Relaxed structures from a DFT study of the Zr adatom on Al/Zr-terminated L12 Al3Zr(111)

They can include metastable forms and reference structures, such as a clean host or a free molecule. Learned potentials proposed many of the starting structures, and made any amorphous part.

A slab (Al45Zr16), relaxed in r2SCAN with the first 24 atoms held:
61
Lattice="0 10.0094 0 -8.6684 5.0047 0 0 0 24" pbc="T T F"
Zr -2.889 1.668 6.5
Al 0 1.668 6.5
Al -7.224 4.171 6.5
Al -4.334 4.171 6.5
Al -1.445 4.171 6.5
Zr -5.779 6.673 6.5
Al -2.889 6.673 6.5
Zr 0 6.673 6.5
Al -7.224 9.175 6.5
Al -4.334 9.175 6.5
Al -1.445 9.175 6.5
Al -5.779 11.678 6.5
Zr 0 0 8.859
Al -4.334 2.502 8.859
Al -1.445 2.502 8.859
Al -5.779 5.005 8.859
Zr -2.889 5.005 8.859
Al 0 5.005 8.859
Al -7.224 7.507 8.859
Al -4.334 7.507 8.859
Al -1.445 7.507 8.859
Zr -5.779 10.009 8.859
Al -2.889 10.009 8.859
Al -7.224 12.512 8.859
Al -1.447 0.835 11.24
Al -2.89 3.338 11.238
Al -7.234 5.828 11.217
Al -4.329 5.822 11.218
Al -1.443 5.838 11.207
Zr -8.658 8.348 11.233
Al -5.777 8.34 11.208
Zr -2.89 8.328 11.233
Al -7.207 10.848 11.218
Al -4.336 10.843 11.238
Al -8.665 13.361 11.217
Zr -5.78 3.337 11.255
Zr -5.774 6.665 13.53
Zr -8.66 11.677 13.53
Zr -2.885 1.665 13.608
Al -1.424 4.187 13.58
Al -8.658 6.686 13.613
Al -2.887 6.696 13.61
Al -4.338 9.149 13.581
Al -7.243 9.162 13.61
Al -1.451 9.159 13.613
Al -4.385 4.13 13.704
Al -7.222 4.169 13.662
Al -5.769 11.741 13.704
Zr -2.864 5.038 15.828
Zr -5.795 9.971 15.828
Zr -0.047 0.027 15.892
Al -1.282 2.685 15.963
Al -2.967 9.777 15.963
Al -5.774 5.014 16.107
Al -7.195 7.504 16.111
Al -4.344 7.468 16.085
Al -1.428 7.483 16.111
Al -8.639 10.037 16.085
Al -7.229 12.503 16.107
Zr -4.27 2.465 16.472
Al -2.034 1.175 17.884

A slab (Al45Zr16), relaxed in r2SCAN with the first 24 atoms held:
61
Lattice="0 10.0094 0 -8.6684 5.0047 0 0 0 24" pbc="T T F"
Zr -2.889 1.668 6.5
Al 0 1.668 6.5
Al -7.224 4.171 6.5
Al -4.334 4.171 6.5
Al -1.445 4.171 6.5
Zr -5.779 6.673 6.5
Al -2.889 6.673 6.5
Zr 0 6.673 6.5
Al -7.224 9.175 6.5
Al -4.334 9.175 6.5
Al -1.445 9.175 6.5
Al -5.779 11.678 6.5
Zr 0 0 8.859
Al -4.334 2.502 8.859
Al -1.445 2.502 8.859
Al -5.779 5.005 8.859
Zr -2.889 5.005 8.859
Al 0 5.005 8.859
Al -7.224 7.507 8.859
Al -4.334 7.507 8.859
Al -1.445 7.507 8.859
Zr -5.779 10.009 8.859
Al -2.889 10.009 8.859
Al -7.224 12.512 8.859
Al -1.446 0.835 11.244
Zr -5.775 3.334 11.239
Al -2.889 3.338 11.236
Al -7.237 5.832 11.217
Al -4.329 5.827 11.214
Al -1.446 5.836 11.209
Zr -8.665 8.347 11.239
Al -5.777 8.344 11.209
Zr -2.893 8.335 11.239
Al 0 8.356 11.217
Al -7.211 10.845 11.214
Al -4.335 10.842 11.236
Zr -5.783 6.673 13.528
Zr -0.003 6.676 13.528
Zr -2.889 1.668 13.601
Al -0.003 1.684 13.632
Al -7.216 4.166 13.595
Al -1.406 4.154 13.621
Al -2.887 6.688 13.6
Al -7.236 9.166 13.6
Al -4.3 9.15 13.621
Al -1.46 9.17 13.633
Al -4.357 4.136 13.667
Al -5.76 11.714 13.666
Zr -2.855 5.04 15.828
Zr -5.792 9.962 15.828
Zr -8.61 4.971 15.885
Al -5.712 5.121 15.98
Al -7.291 12.395 15.98
Al -1.384 2.523 16.131
Al -0.005 4.968 16.089
Al -7.235 7.516 16.095
Al -4.304 7.53 16.089
Al -1.458 7.512 16.095
Al -2.877 9.947 16.131
Zr -4.343 2.508 16.461
Al -6.499 3.752 18.013

A slab (Al45Zr16), relaxed in r2SCAN with the first 24 atoms held:
61
Lattice="0 10.0094 0 -8.6684 5.0047 0 0 0 24" pbc="T T F"
Zr -2.889 1.668 6.5
Al 0 1.668 6.5
Al -7.224 4.171 6.5
Al -4.334 4.171 6.5
Al -1.445 4.171 6.5
Zr -5.779 6.673 6.5
Al -2.889 6.673 6.5
Zr 0 6.673 6.5
Al -7.224 9.175 6.5
Al -4.334 9.175 6.5
Al -1.445 9.175 6.5
Al -5.779 11.678 6.5
Zr 0 0 8.859
Al -4.334 2.502 8.859
Al -1.445 2.502 8.859
Al -5.779 5.005 8.859
Zr -2.889 5.005 8.859
Al 0 5.005 8.859
Al -7.224 7.507 8.859
Al -4.334 7.507 8.859
Al -1.445 7.507 8.859
Zr -5.779 10.009 8.859
Al -2.889 10.009 8.859
Al -7.224 12.512 8.859
Al -1.444 0.834 11.229
Al -2.892 3.348 11.234
Zr -0.002 3.338 11.23
Al -7.227 5.834 11.223
Al -4.332 5.833 11.226
Al -1.448 5.838 11.215
Al -5.781 8.339 11.217
Zr -2.89 8.336 11.233
Al -7.213 10.843 11.218
Al -4.347 10.838 11.234
Al -8.66 13.35 11.21
Zr -5.771 3.339 11.256
Zr -8.666 11.677 13.538
Al -0.002 1.689 13.622
Al -7.2 4.16 13.624
Al -1.417 4.162 13.619
Zr -5.772 6.679 13.579
Al -2.88 6.702 13.619
Al -4.313 9.149 13.585
Al -7.258 9.159 13.579
Al -1.445 9.167 13.6
Zr -2.9 11.682 13.585
Al -4.377 4.135 13.709
Al -5.771 11.738 13.689
Zr -2.871 5.034 15.834
Zr -5.816 9.934 15.8
Zr -8.655 15.001 15.839
Al -2.838 9.961 15.925
Al -1.396 2.557 16.112
Al -5.755 4.998 16.131
Al -0.015 4.988 16.082
Al -7.283 7.49 16.085
Al -1.445 7.501 16.116
Al -7.233 12.477 16.075
Al -4.306 7.503 16.168
Zr -4.309 12.414 16.553
Al -4.341 9.832 18.103

A slab (Al45Zr16), relaxed in r2SCAN with the first 24 atoms held:
61
Lattice="0 10.0094 0 -8.6684 5.0047 0 0 0 24" pbc="T T F"
Zr -2.889 1.668 6.5
Al 0 1.668 6.5
Al -7.224 4.171 6.5
Al -4.334 4.171 6.5
Al -1.445 4.171 6.5
Zr -5.779 6.673 6.5
Al -2.889 6.673 6.5
Zr 0 6.673 6.5
Al -7.224 9.175 6.5
Al -4.334 9.175 6.5
Al -1.445 9.175 6.5
Al -5.779 11.678 6.5
Zr 0 0 8.859
Al -4.334 2.502 8.859
Al -1.445 2.502 8.859
Al -5.779 5.005 8.859
Zr -2.889 5.005 8.859
Al 0 5.005 8.859
Al -7.224 7.507 8.859
Al -4.334 7.507 8.859
Al -1.445 7.507 8.859
Zr -5.779 10.009 8.859
Al -2.889 10.009 8.859
Al -7.224 12.512 8.859
Al -1.429 0.831 11.217
Zr -0.012 3.343 11.244
Al -2.894 3.352 11.216
Al -7.215 5.844 11.239
Al -4.343 5.844 11.239
Al -1.46 5.835 11.217
Al -5.779 8.331 11.239
Zr -2.878 8.348 11.244
Al -7.212 10.832 11.217
Al -4.345 10.832 11.217
Zr -5.779 13.333 11.244
Al -8.664 13.362 11.216
Zr -2.89 1.669 13.523
Zr 0 6.674 13.524
Al -0.021 1.685 13.603
Al -4.337 4.145 13.602
Al -2.869 6.69 13.604
Al -7.248 9.186 13.603
Al -4.31 9.186 13.604
Al -7.22 14.155 13.603
Al -1.446 4.172 13.663
Zr -5.779 6.673 13.69
Al -1.443 9.177 13.663
Al -5.779 11.678 13.663
Al -5.779 4.636 15.941
Zr -8.577 5.058 15.888
Zr -2.981 5.057 15.888
Al -7.543 7.693 15.943
Al -4.015 7.692 15.946
Zr -5.779 9.906 15.888
Al -1.542 2.534 16.13
Al -0.076 5.074 16.13
Al -1.348 7.539 16.13
Al -2.814 10.078 16.13
Al -7.245 12.412 16.131
Al -4.313 12.412 16.131
Zr -5.781 6.67 17.648

A slab (Al45Zr16), relaxed in r2SCAN with the first 24 atoms held:
61
Lattice="0 10.0094 0 -8.6684 5.0047 0 0 0 24" pbc="T T F"
Zr -2.889 1.668 6.5
Al 0 1.668 6.5
Al -7.224 4.171 6.5
Al -4.334 4.171 6.5
Al -1.445 4.171 6.5
Zr -5.779 6.673 6.5
Al -2.889 6.673 6.5
Zr 0 6.673 6.5
Al -7.224 9.175 6.5
Al -4.334 9.175 6.5
Al -1.445 9.175 6.5
Al -5.779 11.678 6.5
Zr 0 0 8.859
Al -4.334 2.502 8.859
Al -1.445 2.502 8.859
Al -5.779 5.005 8.859
Zr -2.889 5.005 8.859
Al 0 5.005 8.859
Al -7.224 7.507 8.859
Al -4.334 7.507 8.859
Al -1.445 7.507 8.859
Zr -5.779 10.009 8.859
Al -2.889 10.009 8.859
Al -7.224 12.512 8.859
Al -1.435 0.832 11.219
Al -2.889 3.349 11.224
Al -7.235 5.831 11.224
Al -4.328 5.831 11.219
Al -1.449 5.831 11.219
Al -5.782 8.348 11.219
Zr -2.889 8.34 11.242
Al -7.211 10.836 11.224
Al -4.343 10.841 11.219
Al -8.664 13.353 11.219
Zr -5.778 3.336 11.25
Zr 0.001 3.336 11.25
Zr -2.888 1.669 13.564
Al -7.202 4.161 13.636
Al -4.349 4.156 13.636
Al -1.426 4.156 13.635
Al -8.664 6.692 13.636
Zr -5.779 6.67 13.566
Al -2.888 6.662 13.59
Al -7.241 9.165 13.636
Al -4.341 9.178 13.589
Al -1.435 9.178 13.589
Zr -8.665 11.675 13.566
Al -5.78 11.696 13.636
Zr -2.886 5.05 15.879
Zr -5.731 9.98 15.881
Zr -0.041 9.98 15.88
Al -4.453 7.432 16.004
Al -1.32 7.433 16.005
Al -2.886 10.148 15.996
Al -4.346 2.553 16.13
Al -1.426 2.552 16.129
Al -5.814 4.961 16.13
Al -7.275 7.49 16.13
Al -8.627 9.966 16.129
Al -7.167 12.495 16.129
Zr -2.888 8.349 17.964

A slab (Al45Zr16), relaxed in r2SCAN with the first 24 atoms held:
61
Lattice="0 10.0094 0 -8.6684 5.0047 0 0 0 24" pbc="T T F"
Zr -2.889 1.668 6.5
Al 0 1.668 6.5
Al -7.224 4.171 6.5
Al -4.334 4.171 6.5
Al -1.445 4.171 6.5
Zr -5.779 6.673 6.5
Al -2.889 6.673 6.5
Zr 0 6.673 6.5
Al -7.224 9.175 6.5
Al -4.334 9.175 6.5
Al -1.445 9.175 6.5
Al -5.779 11.678 6.5
Zr 0 0 8.859
Al -4.334 2.502 8.859
Al -1.445 2.502 8.859
Al -5.779 5.005 8.859
Zr -2.889 5.005 8.859
Al 0 5.005 8.859
Al -7.224 7.507 8.859
Al -4.334 7.507 8.859
Al -1.445 7.507 8.859
Zr -5.779 10.009 8.859
Al -2.889 10.009 8.859
Al -7.224 12.512 8.859
Al -1.44 0.835 11.227
Al -2.884 3.339 11.225
Al -7.225 5.835 11.216
Al -4.329 5.839 11.217
Al -1.453 5.833 11.229
Zr -8.659 8.337 11.233
Al -5.776 8.347 11.217
Al -0.005 8.345 11.216
Zr -2.892 8.351 11.244
Al -7.217 10.837 11.226
Al -4.338 10.846 11.231
Zr -5.787 13.34 11.238
Zr -2.891 1.681 13.598
Al -4.348 4.157 13.561
Al -1.399 4.155 13.597
Al -8.665 6.688 13.62
Zr -5.766 6.678 13.562
Al -2.881 6.725 13.609
Zr -0.001 6.673 13.563
Al -7.23 9.17 13.632
Al -4.316 9.176 13.638
Al -1.462 9.171 13.623
Al -5.781 11.71 13.649
Al -7.221 14.169 13.606
Zr -2.878 4.981 15.757
Zr -8.667 15.002 15.841
Zr -5.759 10.005 15.867
Al -5.832 5.01 15.964
Al -1.393 2.497 16.135
Al -7.22 7.519 16.129
Al -1.434 7.5 16.142
Al -8.644 9.983 16.143
Al -7.218 12.493 16.149
Al -4.301 2.491 16.233
Al -2.873 9.969 16.154
Al -4.34 7.466 16.27
Zr -4.16 4.948 18.119

A slab (Al45Zr16), relaxed in r2SCAN with the first 24 atoms held:
61
Lattice="0 10.0094 0 -8.6684 5.0047 0 0 0 24" pbc="T T F"
Zr -2.889 1.668 6.5
Al 0 1.668 6.5
Al -7.224 4.171 6.5
Al -4.334 4.171 6.5
Al -1.445 4.171 6.5
Zr -5.779 6.673 6.5
Al -2.889 6.673 6.5
Zr 0 6.673 6.5
Al -7.224 9.175 6.5
Al -4.334 9.175 6.5
Al -1.445 9.175 6.5
Al -5.779 11.678 6.5
Zr 0 0 8.859
Al -4.334 2.502 8.859
Al -1.445 2.502 8.859
Al -5.779 5.005 8.859
Zr -2.889 5.005 8.859
Al 0 5.005 8.859
Al -7.224 7.507 8.859
Al -4.334 7.507 8.859
Al -1.445 7.507 8.859
Zr -5.779 10.009 8.859
Al -2.889 10.009 8.859
Al -7.224 12.512 8.859
Al -1.438 0.834 11.217
Al -2.886 3.341 11.217
Al -7.223 5.835 11.231
Al -4.33 5.842 11.225
Al -1.453 5.835 11.229
Zr -8.661 8.335 11.244
Al -5.775 8.345 11.227
Zr -2.888 8.352 11.233
Al -0.002 8.351 11.226
Al -7.223 10.837 11.216
Al -4.338 10.845 11.216
Zr -5.788 13.342 11.238
Zr -2.879 1.677 13.562
Al -4.353 4.165 13.561
Al -1.395 4.152 13.608
Al -8.659 6.689 13.638
Zr -5.768 6.665 13.598
Al -2.88 6.721 13.597
Zr 0 6.673 13.563
Al -7.236 9.163 13.623
Al -4.319 9.171 13.621
Al -1.452 9.173 13.632
Al -5.787 11.686 13.606
Al -7.196 14.163 13.649
Zr -2.904 5.027 15.757
Zr -5.788 10.017 15.841
Zr -8.662 5.025 15.867
Al -4.356 12.464 15.965
Al 0 5.018 16.142
Al -1.455 7.542 16.142
Al -4.313 7.556 16.134
Al -2.877 10.008 16.129
Al -7.237 12.527 16.148
Al -5.771 5.04 16.234
Al -7.25 7.542 16.154
Al -1.482 2.518 16.268
Zr -3.566 3.933 18.119

A slab (Al45Zr16), relaxed in r2SCAN with the first 24 atoms held:
61
Lattice="0 10.0094 0 -8.6684 5.0047 0 0 0 24" pbc="T T F"
Zr -2.889 1.668 6.5
Al 0 1.668 6.5
Al -7.224 4.171 6.5
Al -4.334 4.171 6.5
Al -1.445 4.171 6.5
Zr -5.779 6.673 6.5
Al -2.889 6.673 6.5
Zr 0 6.673 6.5
Al -7.224 9.175 6.5
Al -4.334 9.175 6.5
Al -1.445 9.175 6.5
Al -5.779 11.678 6.5
Zr 0 0 8.859
Al -4.334 2.502 8.859
Al -1.445 2.502 8.859
Al -5.779 5.005 8.859
Zr -2.889 5.005 8.859
Al 0 5.005 8.859
Al -7.224 7.507 8.859
Al -4.334 7.507 8.859
Al -1.445 7.507 8.859
Zr -5.779 10.009 8.859
Al -2.889 10.009 8.859
Al -7.224 12.512 8.859
Zr -5.777 3.346 11.244
Al -2.893 3.343 11.217
Zr -0.01 3.332 11.233
Al -7.229 5.84 11.227
Al -4.331 5.841 11.231
Al -1.451 5.832 11.226
Al -5.784 8.344 11.225
Zr -2.882 8.335 11.238
Al -7.216 10.838 11.229
Al -4.34 10.844 11.217
Al -1.443 10.839 11.216
Al -8.663 13.35 11.216
Al -0.004 1.684 13.62
Al -7.207 4.166 13.623
Al -4.353 4.171 13.638
Al -1.439 4.166 13.632
Zr -5.778 6.686 13.598
Al -2.888 6.705 13.649
Zr 0 6.673 13.563
Al -7.27 9.16 13.597
Al -4.32 9.162 13.56
Al -1.448 9.164 13.606
Al -5.788 11.73 13.608
Zr -2.902 11.683 13.561
Zr -5.79 9.986 15.757
Zr -0.002 9.998 15.841
Zr -2.91 5 15.867
Al -2.837 10.016 15.964
Al -1.45 2.515 16.129
Al -0.025 4.978 16.142
Al -7.276 7.502 16.135
Al -1.451 7.488 16.148
Al -7.235 12.505 16.142
Al -5.796 4.965 16.154
Al -4.368 7.496 16.233
Al -4.33 12.472 16.268
Zr -4.51 9.95 18.119
